Relaxed structures from a DFT study of gaseous SiMe2I2; name: diiododimethylsilane

They can include metastable forms and fragments. An ion may have rearranged or come apart. Learned potentials proposed many of the starting structures.

The neutral form of SiMe2I2 (2 C, 6 H, 2 I and 1 Si atoms, singlet), relaxed in ωB97X-D3(BJ):
11
pbc="F F F"
Si 0.189 -0.327 0.457
C 0.995 -0.359 -1.214
H 0.275 -0.684 -1.969
H 1.356 0.64 -1.474
H 1.84 -1.048 -1.218
C -1.265 0.822 0.565
H -0.95 1.844 0.342
H -1.696 0.799 1.566
H -2.032 0.521 -0.153
I 1.839 0.364 2.095
I -0.552 -2.572 1.003

The cation of SiMe2I2 (2 C, 6 H, 2 I and 1 Si atoms, charge +1, doublet), relaxed in ωB97X-D3(BJ):
11
pbc="F F F"
Si 0.135 -0.234 0.329
C 1.006 -0.343 -1.283
H 0.303 -0.67 -2.056
H 1.383 0.645 -1.561
H 1.84 -1.044 -1.24
C -1.312 0.876 0.536
H -1.014 1.907 0.321
H -1.713 0.826 1.549
H -2.094 0.592 -0.173
I 1.697 -0.107 2.231
I -0.231 -2.448 1.347

The anion of SiMe2I2 (2 C, 6 H, 2 I and 1 Si atoms, charge -1, doublet), relaxed in ωB97X-D3(BJ):
11
pbc="F F F"
Si 0.263 -0.462 0.647
C 1.01 -0.417 -1.093
H 0.26 -0.728 -1.825
H 1.353 0.595 -1.322
H 1.864 -1.095 -1.166
C -1.198 0.745 0.635
H -0.844 1.75 0.391
H -1.682 0.777 1.613
H -1.936 0.423 -0.106
I 2.056 1.158 1.852
I -1.147 -2.745 0.374
